Relaxed crystal structures

LiMn2O4 (I41/amd), relaxed in r2SCAN+U:
{"group": "I4_1/amd", "origin": 2, "cell": {"a": 5.94, "c": 7.957}, "sites": [["Li", "4a", 0, 0.75, 0.125], ["Mn", "8d", 0, 0, 0.5], ["O", "16h", 0, 0.0268, 0.2618]]}

LiMnPO5 (R32), relaxed in r2SCAN+U:
{"group": "R32", "cell": {"a": 4.732, "c": 25.13}, "sites": [["Li", "6c", 0, 0, 0.0515], ["Mn", "6c", 0, 0, 0.2954], ["P", "6c", 0, 0, 0.4376], ["O", "3b", 0, 0, 0.5], ["O", "9d", 0.336, 0, 0], ["O", "18f", 0.3587, 0.369, 0.088]]}

LiMnVO5 (R32), relaxed in r2SCAN+U:
{"group": "R32", "cell": {"a": 4.831, "c": 27.291}, "sites": [["Li", "6c", 0, 0, 0.0452], ["Mn", "6c", 0, 0, 0.2989], ["V", "6c", 0, 0, 0.4353], ["O", "3b", 0, 0, 0.5], ["O", "9d", 0.3401, 0, 0], ["O", "18f", 0.3615, 0.3523, 0.0805]]}

LiMnVO5 (P-1), relaxed in r2SCAN+U:
{"group": "P-1", "cell": {"a": 4.857, "b": 4.974, "c": 9.199, "alpha": 99.56, "beta": 86.31, "gamma": 118.27}, "sites": [["Li", "2i", 0.6578, 0.6941, 0.1343], ["Mn", "2i", 0.3101, 0.0261, 0.1139], ["V", "2i", 0.9833, 0.4223, 0.3056], ["O", "1a", 0, 0, 0], ["O", "1g", 0, 0.5, 0.5], ["O", "2i", 0.6148, 0.2757, -0.0007], ["O", "2i", 0.6445, 0.0989, 0.2501], ["O", "2i", 0.2942, 0.3713, 0.2433], ["O", "2i", 1.0117, 0.7317, 0.2381]]}

LiMnVO5 (C2), relaxed in r2SCAN+U:
{"group": "C2", "cell": {"a": 4.841, "b": 8.857, "c": 9.204, "beta": 100.4}, "sites": [["Li", "4c", 0.8616, 0.826, 0.1331], ["Mn", "4c", 0.3486, 0.001, 0.1146], ["V", "4c", 0.9109, 0.1689, 0.3055], ["O", "2a", 0, 0.9714, 0], ["O", "2a", 0, 0.6373, 0], ["O", "2a", 0, 0.3658, 0], ["O", "2b", 0, 0.1736, 0.5], ["O", "4c", 0.7046, 0.0159, 0.2538], ["O", "4c", 0.2091, 0.1534, 0.2336], ["O", "4c", 0.2539, 0.8333, 0.2438]]}

LiMnPO5 (C2), relaxed in r2SCAN+U:
{"group": "C2", "cell": {"a": 4.749, "b": 8.592, "c": 8.552, "beta": 101.23}, "sites": [["Li", "4c", 0.8679, 0.826, 0.155], ["Mn", "4c", 0.3535, -0.003, 0.1246], ["P", "4c", 0.9171, 0.1636, 0.3132], ["O", "2a", 0, 0.9659, 0], ["O", "2a", 0, 0.6364, 0], ["O", "2a", 0, 0.3593, 0], ["O", "2b", 0, 0.1693, 0.5], ["O", "4c", 0.7278, 0.019, 0.2746], ["O", "4c", 0.2012, 0.1504, 0.2555], ["O", "4c", 0.2678, 0.8178, 0.2634]]}

LiMnVO5 (R32), relaxed in r2SCAN+U:
{"group": "R32", "cell": {"a": 4.98, "c": 27.709}, "sites": [["Mn", "6c", 0, 0, 0.0442], ["Li", "6c", 0, 0, 0.3027], ["V", "6c", 0, 0, 0.4363], ["O", "3b", 0, 0, 0.5], ["O", "9d", 0.2808, 0, 0], ["O", "18f", 0.3118, 0.3351, 0.0826]]}

LiMnVO5 (P-6), relaxed in r2SCAN+U:
{"group": "P-6", "cell": {"a": 5.022, "c": 9.246}, "sites": [["Mn", "2g", 0, 0, 0.1303], ["Li", "2i", "2/3", "1/3", 0.1326], ["V", "2h", "1/3", "2/3", 0.3091], ["O", "1d", "1/3", "2/3", 0.5], ["O", "3j", 0.2993, 0.0479, 0], ["O", "6l", 0.3063, 0.3354, 0.2487]]}

LiMnVO5 (R3), relaxed in r2SCAN+U:
{"group": "R3", "cell": {"a": 4.881, "c": 27.35}, "sites": [["Li", "3a", 0, 0, 0.031], ["Li", "3a", 0, 0, 0.2747], ["Mn", "3a", 0, 0, 0.3674], ["Mn", "3a", 0, 0, 0.629], ["V", "3a", 0, 0, 0.764], ["V", "3a", 0, 0, 0.8932], ["O", "3a", 0, 0, 0.8285], ["O", "9b", 0.6364, -0.0127, -0.0051], ["O", "9b", 0.6459, 0.6508, 0.0766], ["O", "9b", 0.6983, 0.6584, 0.9151]]}

LiMnVO5 (P-1), relaxed in PBEsol:
{"group": "P-1", "cell": {"a": 4.846, "b": 4.966, "c": 9.159, "alpha": 99.4, "beta": 86.55, "gamma": 118.25}, "sites": [["Li", "2i", 0.6506, 0.6919, 0.1391], ["Mn", "2i", 0.3065, 0.0244, 0.1115], ["V", "2i", 0.9821, 0.4205, 0.3051], ["O", "1a", 0, 0, 0], ["O", "1g", 0, 0.5, 0.5], ["O", "2i", 0.6134, 0.2737, -0.0008], ["O", "2i", 0.6419, 0.0986, 0.2488], ["O", "2i", 0.2908, 0.3644, 0.2424], ["O", "2i", 0.0152, 0.7307, 0.235]]}

NaLiMn2O5 (P-1), relaxed in r2SCAN+U:
{"group": "P-1", "cell": {"a": 4.913, "b": 6.27, "c": 6.925, "alpha": 110.33, "beta": 96.62, "gamma": 105.45}, "sites": [["Na", "2i", 0.0898, 0.3007, 0.8161], ["Li", "1a", 0, 0, 0], ["Li", "1f", 0.5, 0, 0.5], ["Mn", "2i", 0.1989, 0.391, 0.3949], ["Mn", "2i", 0.4017, 0.8069, 0.8071], ["O", "2i", 0.0388, 0.6741, 0.8592], ["O", "2i", 0.1585, 0.7151, 0.5239], ["O", "2i", 0.2617, 0.0959, 0.2964], ["O", "2i", 0.3864, 0.116, 0.9249], ["O", "2i", 0.4448, 0.4908, 0.6743]]}

KLiMn2O5 (P1), relaxed in PBEsol:
{"group": "P1", "cell": {"a": 4.921, "b": 7.565, "c": 6.73, "alpha": 60.98, "beta": 104.32, "gamma": 108.72}, "sites": [["Li", "1a", 0, 0, 0], ["Li", "1a", 0.4758, 0.5039, 0.4612], ["K", "1a", 0.094, 0.8132, 0.4892], ["K", "1a", 0.8976, 0.1775, 0.5116], ["Mn", "1a", 0.1994, 0.3986, -0.0097], ["Mn", "1a", 0.7996, 0.5997, 0.0096], ["Mn", "1a", 0.5955, 0.198, -0.0098], ["Mn", "1a", 0.4029, 0.8045, 0.0058], ["O", "1a", 0.3975, 0.9348, 0.1747], ["O", "1a", 0.5998, 0.0663, 0.8225], ["O", "1a", 0.9563, 0.1535, 0.1527], ["O", "1a", 0.0419, 0.845, 0.8464], ["O", "1a", 0.7259, 0.6949, 0.1945], ["O", "1a", 0.2713, 0.3057, 0.8038], ["O", "1a", 0.5452, 0.3272, 0.1634], ["O", "1a", 0.455, 0.6723, 0.8376], ["O", "1a", 0.1586, 0.5272, 0.18], ["O", "1a", 0.8442, 0.4719, 0.8256]]}

KLiMn2O5 (P1), relaxed in PBEsol:
{"group": "P1", "cell": {"a": 4.917, "b": 7.493, "c": 6.509, "alpha": 87.76, "beta": 104.84, "gamma": 109.01}, "sites": [["Li", "1a", 0.978, 0, 0.934], ["Li", "1a", 0.1198, 0.0163, 0.2917], ["K", "1a", 0.9889, 0.3881, 0.5096], ["K", "1a", 0.5922, 0.787, 0.5185], ["Mn", "1a", 0.209, 0.3934, 0.0142], ["Mn", "1a", 0.8147, 0.6069, 0.0116], ["Mn", "1a", 0.5993, 0.1931, 0.0038], ["Mn", "1a", 0.4079, 0.8069, 0.0049], ["O", "1a", 0.4256, 0.0069, 0.1754], ["O", "1a", 0.5697, -0.0083, 0.8333], ["O", "1a", 0.9951, 0.2142, 0.1662], ["O", "1a", 0.0183, 0.7702, 0.8432], ["O", "1a", 0.7887, 0.7993, 0.1682], ["O", "1a", 0.2394, 0.2166, 0.8425], ["O", "1a", 0.5945, 0.4042, 0.1669], ["O", "1a", 0.4253, 0.5963, 0.855], ["O", "1a", 0.1975, 0.6094, 0.1706], ["O", "1a", 0.8237, 0.3915, 0.8592]]}

KLiMn2O5 (P1), relaxed in r2SCAN+U:
{"group": "P1", "cell": {"a": 4.968, "b": 7.581, "c": 6.495, "alpha": 82.02, "beta": 80.77, "gamma": 109.12}, "sites": [["Li", "1a", 0, 0, 0], ["Li", "1a", 0.6041, -0.0529, 0.3331], ["K", "1a", 0.0844, 0.2637, 0.5355], ["K", "1a", 0.9113, 0.6853, 0.5221], ["Mn", "1a", 0.1877, 0.3912, 0.0201], ["Mn", "1a", 0.79, 0.6018, 0.0287], ["Mn", "1a", 0.5855, 0.1943, 0.0161], ["Mn", "1a", 0.3897, 0.8012, 0.0164], ["O", "1a", 0.3068, 0.9658, 0.1907], ["O", "1a", 0.6721, 0.0261, 0.854], ["O", "1a", 0.8701, 0.1794, 0.1808], ["O", "1a", 0.1014, 0.8081, 0.8635], ["O", "1a", 0.6545, 0.7553, 0.1888], ["O", "1a", 0.3222, 0.2436, 0.86], ["O", "1a", 0.4699, 0.3661, 0.1776], ["O", "1a", 0.506, 0.6258, 0.8671], ["O", "1a", 0.0717, 0.567, 0.1811], ["O", "1a", 0.9051, 0.4267, 0.8637]]}

K2Li3Mn4O10 (P1), relaxed in r2SCAN+U:
{"group": "P1", "cell": {"a": 5.175, "b": 7.627, "c": 6.422, "alpha": 80.11, "beta": 80.84, "gamma": 110.62}, "sites": [["Li", "1a", 0, 0, 0], ["Li", "1a", 0.6117, 0.9339, 0.3137], ["Li", "1a", 0.3938, 0.0689, 0.6889], ["K", "1a", 0.0969, 0.3176, 0.5058], ["K", "1a", 0.9033, 0.692, 0.4959], ["Mn", "1a", 0.1988, 0.3941, -0.0024], ["Mn", "1a", 0.8007, 0.6015, 0.008], ["Mn", "1a", 0.6002, 0.2028, 0.0058], ["Mn", "1a", 0.4031, 0.8006, 0.0003], ["O", "1a", 0.3249, 0.9583, 0.1815], ["O", "1a", 0.6782, 0.0395, 0.823], ["O", "1a", 0.8742, 0.1726, 0.1634], ["O", "1a", 0.1296, 0.8238, 0.8369], ["O", "1a", 0.6615, 0.7535, 0.1689], ["O", "1a", 0.3365, 0.2399, 0.8417], ["O", "1a", 0.5144, 0.3633, 0.1779], ["O", "1a", 0.5247, 0.6356, 0.8483], ["O", "1a", 0.0815, 0.5688, 0.1591], ["O", "1a", 0.888, 0.4408, 0.8347]]}

LiAgMn2O5 (C2/m), relaxed in PBEsol:
{"group": "C2/m", "cell": {"a": 4.947, "b": 14.151, "c": 6.179, "beta": 104.94}, "sites": [["Li", "2a", 0, 0, 0], ["Li", "2d", 0, 0.5, 0.5], ["Ag", "4g", 0, 0.3893, 0], ["Mn", "4h", 0, 0.0966, 0.5], ["Mn", "4h", 0, 0.2984, 0.5], ["O", "4i", 0.0741, 0, 0.3192], ["O", "8j", 0.1171, 0.1982, 0.3374], ["O", "8j", 0.1227, 0.3927, 0.3367]]}

LiAgMn2O5 (C2/m), relaxed in r2SCAN+U:
{"group": "C2/m", "cell": {"a": 4.988, "b": 14.286, "c": 6.253, "beta": 106.64}, "sites": [["Li", "2a", 0, 0, 0], ["Li", "2d", 0, 0.5, 0.5], ["Ag", "4g", 0, 0.3841, 0], ["Mn", "4h", 0, 0.0978, 0.5], ["Mn", "4h", 0, 0.2998, 0.5], ["O", "4i", 0.0703, 0, 0.3218], ["O", "8j", 0.1103, 0.1994, 0.3368], ["O", "8j", 0.1155, 0.3941, 0.3387]]}
